Relaxed structures: amorphous La73Al20Hf7 oxide

A learned potential made each cell by melting and quenching, and DFT then relaxed it at 0 K.

A cell of the glass, with its volume free (Al8Hf3La28O60), relaxed in r2SCAN+rVV10:
99
Lattice="11.5671 0 0 0 11.5671 0 0 0 11.5671" pbc="T T T"
O 8.719 3.911 0.031
O 2.362 0.607 0.151
La 3.306 3.261 0.271
La 8.608 7.891 0.28
O 5.016 7.706 0.429
O 5.716 11.048 0.546
Al 9.607 2.54 0.636
O 8.332 1.312 0.676
Al 3.628 6.607 0.809
La 6.576 5.243 1.093
O 10.757 8.617 1.118
O 1.219 4.142 1.207
O 2.173 7.341 1.409
La 0.158 6.338 1.496
O 7.448 9.184 1.775
Hf 5.375 9.472 1.843
O 3.32 9.672 1.776
O 4.269 5.331 1.854
La 6.405 1.192 2.232
O 4.165 2.171 2.188
O 10.341 2.765 2.217
O 8.387 6.386 2.223
La 2.665 0.294 2.376
O 0.403 10.755 2.408
Al 0.42 3.424 2.58
O 6.777 3.667 2.711
Al 11.089 9.254 2.723
O 5.209 11.055 3.238
O 11.356 4.891 3.379
La 10.379 0.665 3.541
O 1.168 2.155 3.538
La 8.916 4.445 3.534
O 5.42 8.294 3.476
O 0.415 8.021 3.658
La 4.558 3.945 3.772
La 3.009 8.106 3.766
O 8.171 1.225 3.896
La 7.832 8.115 3.925
O 9.831 9.784 3.861
O 2.534 10.29 4.716
O 5.643 1.97 4.945
O 2.517 6.103 4.897
O 9.154 6.261 4.989
O 5.622 5.554 5.132
Al 7.389 1.994 5.238
La 0.089 6.069 5.454
La 4.51 11.209 5.458
O 8.193 3.546 5.604
La 0.304 9.9 5.632
O 11.038 0.844 5.7
La 1.47 2.247 5.985
O 3.47 3.806 6.011
O 4.2 7.966 6.229
Hf 3.955 5.805 6.316
O 7.238 8.149 6.336
O 0.007 3.932 6.44
La 7.656 5.709 6.734
O 7.515 1.274 6.829
O 3.408 1.155 6.883
O 0.589 7.885 6.893
Al 5.683 8.523 7.028
La 5.142 2.654 7.271
O 5.646 10.277 7.27
La 9.778 2.612 7.384
O 10.348 10.039 7.408
O 1.363 10.677 7.622
La 8.11 10.751 7.592
O 5.443 4.99 7.697
O 2.964 6.139 8.096
La 2.61 8.601 8.088
O 9.511 6.186 8.189
Al 11.353 11.316 8.358
O 0.494 1.465 8.462
O 9.716 0.598 8.695
O 8.037 3.757 8.699
O 5.399 8.042 8.7
La 10.635 8.174 8.845
La 2.716 0.672 9.277
O 4.832 1.637 9.379
O 10.816 3.864 9.376
La 1.301 5.445 9.529
La 5.175 5.996 9.687
O 7.324 11.556 9.656
Al 0.196 2.482 9.911
Hf 9.177 5.068 9.897
O 1.25 7.824 9.862
O 8.72 9.191 9.893
O 3.284 10.016 9.861
O 1.847 3.117 9.984
O 11.523 10.498 9.981
La 5.616 10.081 10.051
La 6.971 2.228 10.206
O 7.525 6.172 10.544
O 3.179 5.652 10.943
O 10.491 6.322 10.89
La 9.456 11.229 10.873
O 5.549 3.852 11.108
O 10.814 1.78 11.194
La 1.613 9.58 11.561

A cell of the glass, with its volume free (Al8Hf3La30O63), relaxed in r2SCAN+rVV10:
104
Lattice="11.7491 0 0 0 11.7491 0 0 0 11.7491" pbc="T T T"
O 7.825 2.897 0.277
O 4.231 6.785 0.285
La 4.234 1.69 0.363
La 9.103 4.749 0.399
O 0.699 4.999 0.413
O 10.986 7.616 0.46
La 3.204 8.96 0.474
O 0.88 9.996 0.549
O 0.103 0.904 0.694
Hf 0.42 2.951 0.694
O 8.744 11.53 0.783
O 7.744 8.125 1.141
O 3.018 11.589 1.214
Al 1.29 11.519 1.279
Al 11.739 8.822 1.478
O 4.929 3.65 1.645
O 5.56 0.533 1.849
La 5.811 5.85 1.751
La 6.471 10.182 1.846
O 10.639 3.471 2.128
O 10.196 9.447 2.17
O 1.696 2.612 2.333
La 0.108 5.93 2.421
La 7.025 2.323 2.541
O 7.845 4.723 2.538
O 1.187 8.09 2.549
Al 8.865 8.266 2.523
La 10.125 0.097 2.589
O 4.368 9.251 2.566
O 9.605 6.783 2.914
O 0.96 11.542 3.038
O 7.908 0.066 3.413
Al 1.162 1.476 3.567
La 3.911 11.49 3.556
La 3.469 3.758 3.712
O 7.729 8.941 3.66
Al 8.774 5.537 3.795
O 4.59 5.843 3.76
Al 10.266 3.206 3.856
O 1.686 5.415 3.945
O 5.278 2.113 4.202
La 3.131 7.597 4.153
O 11.385 1.919 4.25
O 10.339 4.863 4.444
O 8.733 2.636 4.547
O 2.562 1.458 4.574
O 10.192 10.898 4.835
Hf 8.154 10.499 4.955
O 7.722 5.797 5.132
O 5.953 10.641 5.112
O 2.994 10.054 5.252
La 0.567 9.766 5.613
O 1.452 7.47 5.882
La 6.369 1.402 6.025
La 0.567 5.282 6.108
O 2.751 3.91 6.186
O 8.619 8.967 6.241
La 6.878 7.58 6.256
O 4.461 7.89 6.258
La 10.417 1.12 6.462
O 8.214 0.06 6.565
Hf 4.611 10.002 6.608
La 8.549 4.221 6.675
O 0.768 0.039 6.757
O 10.869 3.364 6.793
La 2.581 1.538 6.852
O 4.631 0.326 7.092
O 6.175 3.417 7.221
La 4.468 4.898 7.297
O 9.927 5.938 7.555
O 6.205 9.477 7.848
O 0.512 9.213 7.891
La 2.524 7.868 8.036
O 7.195 5.973 8.203
La 8.911 10.101 8.229
O 3.469 9.922 8.309
O 1.133 5.68 8.646
O 10.34 0.428 8.712
O 1.209 2.204 8.685
O 8.608 3.17 8.913
Al 8.817 6.379 8.86
La 11.127 3.871 9.066
O 4.299 6.413 9.06
O 3.812 3.557 9.227
La 0.656 11.202 9.193
O 8.523 8.001 9.487
La 5.324 11.198 9.538
Al 2.586 2.358 9.73
La 6.507 3.656 9.794
La 11.496 7.508 9.931
O 3.181 0.729 9.967
O 10.748 9.765 10.019
O 7.751 10.93 9.968
O 9.829 5.695 10.15
La 6.058 7.484 10.177
O 5.995 1.522 10.426
O 1.994 7.765 10.469
La 8.807 1.245 10.63
La 2.729 5.471 10.729
O 10.611 2.979 11.133
O 6.876 5.573 11.228
O 2.151 2.974 11.304
O 5.297 9.571 11.326
La 9.083 9.476 11.466

A cell of the glass, with its volume free (Al8Hf2La30O61), relaxed in r2SCAN+rVV10:
101
Lattice="11.6553 0 0 0 11.6553 0 0 0 11.6553" pbc="T T T"
Al 2.624 5.857 0.05
La 0.604 11.069 0.075
O 7.059 6.516 0.215
O 3.284 10.638 0.174
O 6.36 11.589 0.173
O 5.366 3.013 0.331
O 2.138 4.206 0.376
O 9.891 5.672 0.676
O 1.434 6.961 0.723
O 4.178 6.125 0.832
Al 6.968 3.443 0.958
O 1.567 1.376 1.122
O 10.111 10.802 1.235
La 10.797 8.067 1.367
La 3.275 8.744 1.435
O 5.822 8.748 1.408
O 7.892 2.077 1.556
La 4.64 0.401 1.788
La 9.998 1.307 1.962
O 11.313 3.439 1.986
O 1.006 9.506 1.955
La 7.838 10.116 2.112
La 4.209 3.986 2.187
O 6.88 4.548 2.295
Al 1.028 2.386 2.429
O 8.808 7.893 2.589
La 6.273 6.83 2.749
La 9.34 4.908 2.956
O 2.168 3.384 3.247
O 3.558 10.329 3.156
O 6.253 11.405 3.203
O 4.966 2.168 3.303
La 1.488 5.713 3.268
O 0.319 1.301 3.725
O 4.369 5.702 3.692
O 10.974 6.33 3.712
O 9.157 0.247 3.915
La 1.321 10.254 4.104
La 7.046 1.744 4.219
O 6.901 8.87 4.17
O 1.995 7.74 4.292
O 9.388 2.942 4.372
O 7.773 5.822 4.695
La 8.741 7.935 5.025
La 5.202 10.218 4.998
O 11.027 8.974 5.135
Hf 10.378 1.229 5.245
La 1.883 2.701 5.456
O 1.28 5.035 5.484
O 4.783 7.755 5.694
Al 3.044 7.963 5.675
La 5.387 5.256 5.786
O 2.856 9.705 5.904
O 6.376 0.349 6.068
O 6.675 3.31 6.146
La 0.181 6.897 6.167
O 11.545 11.445 6.246
O 3.127 0.948 6.288
O 11.374 2.578 6.445
O 3.692 3.814 6.492
La 8.843 3.944 6.481
Al 10.748 9.918 6.596
O 8.999 1.29 6.754
O 9.02 9.858 6.926
O 9.669 6.212 6.97
O 2.455 7.155 7.153
La 4.931 1.992 7.451
Hf 7.689 11.429 7.535
La 2.126 11.108 7.757
O 11.574 9.083 7.902
O 6.368 9.908 7.986
O 5.482 5.822 8.128
La 4.829 8.015 8.122
La 2.35 4.826 8.169
Al 10.094 5.701 8.624
La 10.873 1.703 8.674
O 9.803 3.96 8.735
O 0.16 6.074 8.736
O 6.64 0.941 8.869
O 3.106 9.412 9.019
O 3.755 0.633 9.062
O 9.071 11.477 9.225
O 4.017 3.527 9.323
O 1.052 3.199 9.43
La 1.335 7.995 9.525
La 9.377 9.119 9.508
O 0.91 0.359 9.627
O 9.093 6.538 9.805
O 2.967 6.217 10.009
La 5.083 10.693 10.062
La 5.356 5.162 10.343
O 5.476 8.22 10.311
La 2.721 2.081 10.568
La 7.922 1.278 10.733
O 11.293 8.976 10.855
O 7.758 4.079 11.139
O 10.332 1.942 11.166
La 11.4 4.017 11.315
Al 8.493 5.721 11.255
O 8.104 9.099 11.398
Al 6.629 8.181 11.58

A cell of the glass, with its volume free (Al8Hf3La28O60), relaxed in r2SCAN+rVV10:
99
Lattice="11.6049 0 0 0 11.6049 0 0 0 11.6049" pbc="T T T"
O 6.82 2.554 0.101
O 11.151 9.536 0.092
O 6.617 5.28 0.201
O 1.112 1.797 0.372
O 10.076 3.099 0.579
O 7.845 8.325 0.596
O 8.571 11.187 1.115
La 6.247 0.442 1.238
O 10.742 6.552 1.328
O 2.011 4.633 1.395
La 1.063 11.092 1.394
O 4.148 1.781 1.46
La 8.169 3.868 1.566
O 2.256 9.045 1.746
O 4.376 7.062 1.827
La 4.353 4.727 1.856
La 9.896 8.825 2.078
La 0.355 3.136 2.169
O 5.493 10.061 2.21
La 1.643 6.856 2.419
La 6.508 8.022 2.521
O 7.44 1.871 2.92
Al 10.078 6.021 2.922
O 11.151 10.529 3.049
O 2.62 0 3.135
Al 3.495 1.533 3.062
O 8.387 6.504 3.125
La 9.212 0.362 3.266
O 6.171 4.187 3.317
O 10.126 4.323 3.304
O 2.231 2.596 3.599
La 3.727 9.609 3.576
O 8.253 9.632 3.657
O 11.08 7.203 3.781
O 11.029 1.686 3.923
O 3.086 5.327 3.885
Al 6.358 2.599 4.114
O 4.821 1.706 4.292
O 2.534 7.852 4.625
O 5.722 7.329 4.669
La 0.867 11.596 4.961
La 7.186 5.442 5.192
Hf 3.992 6.601 5.201
Al 7.7 10.157 5.248
O 5.976 10.206 5.538
O 8.524 0.11 5.592
O 7.235 2.989 5.618
La 2.694 3.608 5.587
La 10.236 3.123 5.693
O 2.841 10.409 5.67
La 10.333 7.666 5.903
O 4.679 4.864 6.099
O 11.437 9.751 6.097
O 9.34 5.378 6.173
La 4.426 0.154 6.449
O 0.549 4.175 6.42
O 2.435 1.475 6.502
O 8.426 9.084 6.467
O 11.338 1.216 6.828
O 3.993 7.401 7.071
La 2 8.766 7.162
O 0.371 6.92 7.341
La 9.915 10.935 7.43
O 6.901 6.241 7.473
La 6.232 8.554 7.493
Al 1.25 1.218 7.776
La 7.166 2.046 7.846
Al 0.769 5.27 7.793
O 9.28 2.829 8.187
O 1.297 11.09 8.172
O 2.447 5.055 8.31
O 4.752 10.194 8.275
La 8.78 5.131 8.435
La 4.751 5.471 8.411
O 5 1.278 8.612
O 7.391 11.51 8.918
O 10.517 9.168 9.082
O 1.469 2.181 9.222
O 6.665 3.992 9.165
O 11.453 4.957 9.326
Al 5.634 11.333 9.281
O 1.601 8.614 9.524
O 7.39 8.694 9.523
O 10.568 0.135 9.792
Hf 0.528 10.285 9.845
O 5.164 7.176 10.095
La 10.83 2.369 10.159
O 8.909 6.411 10.273
La 11.209 7.224 10.504
La 8.747 10.255 10.604
La 1.99 4.578 10.656
La 3.281 1.342 10.768
O 4.289 3.927 10.793
Al 6.079 3.851 10.825
Hf 7.128 7.162 10.773
O 5.126 11.307 10.936
O 2.163 10.84 10.984
La 3.367 8.524 11.2
O 1.833 6.755 11.39

A cell of the glass, with its volume free (Al8Hf3La28O60), relaxed in r2SCAN+rVV10:
99
Lattice="11.649 0 0 0 11.649 0 0 0 11.649" pbc="T T T"
Al 1.844 4.184 0.192
O 9.649 2.189 0.385
O 1.847 5.953 0.398
O 5.242 7.74 0.419
La 7.483 6.952 0.541
O 0.212 8.72 0.544
O 4.284 10.86 0.479
O 10.114 11.071 0.547
O 0.257 3.622 0.588
Al 10.207 3.837 0.76
O 6.174 5.008 0.823
La 2.124 10.248 0.88
O 3.31 3.73 1.044
La 7.097 3.038 1.297
Al 10.409 9.48 1.278
O 9.322 8.106 1.427
La 6.419 11.279 1.395
La 4.201 6.007 1.458
Al 9.915 0.857 1.591
O 2.326 0.927 1.787
O 5.254 1.725 1.815
O 8.287 0.883 2.247
La 11.332 6.531 2.179
O 9.592 4.482 2.315
O 11.222 1.164 2.714
O 10.589 9.728 3.025
Al 1.191 0.616 3.104
La 3.564 2.679 3.141
O 7.144 6.585 3.165
O 0.969 4.894 3.271
O 6.625 10.373 3.431
O 1.614 10.552 3.371
O 4.082 7.59 3.594
O 0.962 7.792 3.616
O 7.374 3.348 3.833
O 4.457 4.872 3.786
Hf 8.42 5.098 4.023
La 8.491 8.771 4.023
Al 0.383 9.415 3.964
O 9.789 6.765 4.207
La 4.58 9.832 4.24
O 1.695 1.59 4.49
La 11.429 3.171 4.468
La 7.676 0.922 4.591
Hf 5.606 6.601 4.558
La 2.219 6.093 4.728
O 4.696 1.655 4.833
O 6.17 8.363 5.312
O 9.69 4.429 5.471
O 8.608 10.602 5.512
O 7.099 5.513 5.583
O 11.64 9.736 5.649
O 9.845 1.646 5.656
La 5.557 3.607 5.886
O 0.948 4.545 6.097
O 4.414 6.071 6.221
O 4.917 10.783 6.156
La 3.128 0.757 6.375
La 10.593 6.365 6.536
O 1.299 7.43 6.646
O 7.025 1.58 6.75
Al 0.939 9.106 6.962
La 10.449 11.487 6.989
La 6.965 10.002 7.142
O 2.464 9.976 7.155
O 3.794 2.778 7.332
O 8.882 7.837 7.269
La 8.87 3.043 7.371
La 3.68 7.809 7.554
O 6.576 3.918 8.039
La 7.088 6.259 8.023
O 0.925 0.727 8.087
La 2.076 4.209 8.164
O 9.198 5.183 8.228
O 5.708 8.284 8.349
O 9.005 10.497 8.504
O 0.267 9.511 8.555
La 5.661 1.719 8.708
O 9.731 1.476 8.871
O 3.645 0.368 9.04
O 2.833 6.238 8.984
O 11.456 3.931 9.07
Hf 1.983 10.916 9.075
O 6.422 11.199 9.066
O 11.11 6.703 9.253
La 9.602 8.536 9.427
Al 10.309 5.164 9.59
O 7.84 7.23 9.986
O 2.799 9.263 10.107
La 0.01 1.924 10.192
La 8.345 0.184 10.308
La 1.364 7.423 10.315
O 2.189 3.172 10.38
La 5.328 9.411 10.384
O 1.495 0.073 10.874
O 6.459 1.651 10.984
O 9.67 5.018 11.228
O 7.393 9.94 11.437
La 3.687 1.537 11.523

A cell of the glass, with its volume free (Al7Hf3La29O60), relaxed in r2SCAN+rVV10:
99
Lattice="11.6533 0 0 0 11.6533 0 0 0 11.6533" pbc="T T T"
La 8.151 6.758 0.01
O 6.094 2.057 0.615
O 0.415 3.231 0.591
O 1.43 9.153 0.559
O 7.454 10.866 0.566
O 3.414 3.657 0.672
O 10.319 5.583 0.662
O 4.107 10.755 0.671
La 5.008 8.28 0.767
O 7.724 4.339 0.892
O 10.11 8.188 1.083
O 3.062 7.042 1.515
O 7.354 8.154 1.599
La 9.908 3.54 1.85
Al 10.576 6.758 1.947
Al 1.655 8.005 1.863
La 9.199 10.193 1.946
Hf 1.855 3.485 1.994
La 2.138 11.139 1.981
O 5.371 6.052 2.124
La 5.796 11.318 2.258
O 0.583 6.756 2.438
La 6.143 3.834 2.54
Al 3.768 6.118 2.827
O 2.041 1.742 2.86
O 5.108 9.073 3.008
O 9.797 1.087 3.055
O 0.288 3.906 3.336
O 3.065 4.569 3.315
O 9.498 6.313 3.289
O 1.788 9.111 3.256
O 8.271 3.281 3.627
O 6.095 1.638 3.677
O 3.734 11.3 3.667
La 6.657 7.502 3.756
O 7.681 10.938 3.764
O 10.678 8.831 3.892
Hf 8.117 1.271 4.17
O 3.615 6.908 4.403
Al 0.56 9.376 4.518
La 0.03 1.785 4.591
O 6.466 5.217 4.576
Al 9.865 7.489 4.6
La 1.035 5.798 4.701
La 3.778 1.568 4.908
O 0.422 11.084 4.862
La 3.772 9.279 5.029
La 8.65 4.744 5.39
O 8.387 7.911 5.363
O 10.621 6.407 5.775
O 10.333 3.153 5.943
O 5.774 8.542 5.885
O 8.477 0.854 6.048
La 4.637 5.463 6.05
O 1.227 8.588 5.963
La 7.687 10.12 6.116
O 1.737 1.793 6.16
O 5.052 0.251 6.479
O 4.309 3.242 6.489
O 2.111 5.391 6.606
O 9.715 9.595 7.245
O 7.53 3.656 7.258
La 11.643 10.725 7.286
O 7.381 6.371 7.82
O 3.816 9.519 7.811
La 2.126 3.392 7.875
La 9.565 7.368 7.88
Al 4.919 10.881 7.889
La 5.729 2.19 8.025
La 9.571 2.335 7.96
O 4.315 6.207 8.181
La 2.018 7.303 8.221
O 6.564 10.27 8.299
Al 7.602 4.829 8.594
La 5.732 7.946 8.6
O 10.328 0.296 8.875
O 0.988 9.642 9.022
O 0.075 2.852 9.08
O 9.261 4.772 9.179
O 11.463 7.006 9.208
O 4.442 0.244 9.257
O 3.951 3.075 9.393
O 7.568 1.56 9.492
O 1.986 5.271 9.585
O 6.535 4.16 9.832
O 8.849 8.439 9.965
La 8.269 10.921 10.052
O 3.628 7.998 10.236
La 2.909 10.151 10.19
La 11.443 4.85 10.315
La 4.127 5.29 10.488
O 6.056 6.951 10.752
La 11.173 8.863 10.765
La 11.4 1.215 10.867
Hf 7.494 2.857 11.119
La 3.962 1.642 11.197
O 1.899 0.498 11.388
O 9.401 2.382 11.509
O 10.279 10.874 11.6
